Relaxed structures: Re(0001) on Nb2C(01−11) (anti-CdI2 structure)

The metal film is strained to fit the substrate, and the learned potential PET-MAD placed it. DFT then relaxed the substrate's upper half and the film's two nearest planes, with the rest of the film rigid.

The interface (12 C, 24 Nb and 32 Re atoms), relaxed in r2SCAN+rVV10:
68
Lattice="-4.6904 -5.6613 0 4.6904 -5.6613 0 0 0 27.2936" pbc="T T F"
C 0 -8.785 5.5
Nb -3.127 -4.595 5.521
Nb 0 -4.595 5.521
Nb 3.127 -4.595 5.521
C -1.564 -3.123 5.5
C 1.563 -3.123 5.5
Nb -1.563 -7.304 5.826
Nb 1.564 -7.304 5.826
Nb 0 -1.643 5.826
Nb 0 -8.972 7.8
Nb -1.563 -3.311 7.8
Nb 1.564 -3.311 7.8
C -1.563 -7.437 7.972
C 1.564 -7.437 7.972
C 0 -1.775 7.972
Nb -3.127 -5.909 8.168
Nb 0 -5.909 8.168
Nb 3.127 -5.909 8.168
Nb 1.575 -7.638 10.139
Nb -0.017 -1.98 10.144
Nb -1.563 -7.654 10.18
C -3.141 -6.129 10.329
C 0.014 -6.123 10.336
C 3.125 -6.125 10.389
Nb 0.002 -10.279 10.536
Nb 1.562 -4.612 10.538
Nb -1.567 -4.633 10.561
Nb -3.128 -6.334 12.526
Nb -0.002 -6.315 12.534
C 0.015 -10.421 12.699
Nb 1.562 -8.909 12.711
Nb 3.124 -6.262 12.666
C 1.549 -4.761 12.728
Nb 0.004 -3.254 12.728
Nb -1.564 -8.905 12.927
C -1.569 -4.81 13.025
Re 0.574 -10.518 14.756
Re 1.028 -4.86 14.838
Re -1.582 -6.172 14.913
Re 0.79 -7.599 14.969
Re -1.585 -3.514 14.993
Re 0.828 -2.038 14.986
Re 3.192 -6.351 15.409
Re -1.495 -9.021 15.472
Re 1.459 -9.097 17.121
Re -3.219 -6.28 17.131
Re -0.861 -4.864 17.157
Re 1.462 -6.24 17.285
Re 1.439 -3.478 17.296
Re -0.874 -2.126 17.334
Re -0.864 -7.573 17.352
Re 3.885 -4.877 17.368
Re -1.603 -9.107 19.513
Re 0.743 -7.691 19.513
Re -1.603 -6.276 19.513
Re 3.088 -6.276 19.513
Re -3.948 -4.861 19.513
Re 0.743 -4.861 19.513
Re -1.603 -3.445 19.513
Re 0.743 -2.03 19.513
Re 1.524 -9.107 21.738
Re -0.821 -7.691 21.738
Re -3.166 -6.276 21.738
Re 1.524 -6.276 21.738
Re -0.821 -4.861 21.738
Re 3.87 -4.861 21.738
Re 1.524 -3.445 21.738
Re -0.821 -2.03 21.738

The substrate's slab alone (12 C and 24 Nb atoms), relaxed in r2SCAN+rVV10:
36
Lattice="-4.6904 -5.6613 0 4.6904 -5.6613 0 0 0 27.2936" pbc="T T F"
C 0 -8.785 5.5
Nb -3.127 -4.595 5.521
Nb 0 -4.595 5.521
Nb 3.127 -4.595 5.521
C -1.564 -3.123 5.5
C 1.563 -3.123 5.5
Nb -1.563 -7.304 5.826
Nb 1.564 -7.304 5.826
Nb 0 -1.643 5.826
Nb 0 -8.972 7.8
Nb -1.563 -3.311 7.8
Nb 1.564 -3.311 7.8
C -1.563 -7.437 7.972
C 1.564 -7.437 7.972
C 0 -1.775 7.972
Nb -3.127 -5.909 8.168
Nb 0 -5.909 8.168
Nb 3.127 -5.909 8.168
Nb -1.563 -7.669 10.154
Nb 1.564 -7.669 10.154
Nb 0 -2.007 10.154
C -3.127 -6.141 10.35
C 0 -6.141 10.35
C 3.127 -6.141 10.35
Nb 0 -10.267 10.523
Nb -1.563 -4.605 10.523
Nb 1.564 -4.605 10.523
Nb -3.126 -6.272 12.498
Nb 0 -6.272 12.498
Nb 3.127 -6.272 12.498
C 0.002 -10.453 12.825
Nb -1.561 -8.981 12.804
Nb 1.566 -8.981 12.804
C -1.562 -4.791 12.825
C 1.565 -4.791 12.825
Nb 0.002 -3.32 12.804

The strained film alone (32 Re atoms), relaxed in r2SCAN+rVV10:
32
Lattice="-4.6904 -5.6613 0 4.6904 -5.6613 0 0 0 27.2936" pbc="T T F"
Re 0.505 -7.956 15.144
Re -1.84 -6.541 15.144
Re 2.85 -6.541 15.144
Re -4.185 -5.126 15.144
Re 0.505 -5.126 15.144
Re -1.84 -3.71 15.144
Re 2.85 -3.71 15.144
Re 0.505 -2.295 15.144
Re 1.264 -9.372 17.225
Re -1.081 -7.956 17.225
Re -3.426 -6.541 17.225
Re 1.264 -6.541 17.225
Re -1.081 -5.126 17.225
Re 3.609 -5.126 17.225
Re 1.264 -3.711 17.225
Re -1.081 -2.295 17.225
Re 0.528 -7.956 19.506
Re -1.817 -6.541 19.506
Re 2.874 -6.541 19.506
Re -4.162 -5.125 19.506
Re 0.528 -5.125 19.506
Re -1.817 -3.71 19.506
Re 2.874 -3.71 19.506
Re 0.528 -2.295 19.506
Re 1.31 -9.371 21.731
Re -1.035 -7.956 21.731
Re -3.38 -6.541 21.731
Re 1.31 -6.541 21.731
Re -1.035 -5.125 21.731
Re 3.655 -5.125 21.731
Re 1.31 -3.71 21.731
Re -1.035 -2.295 21.731
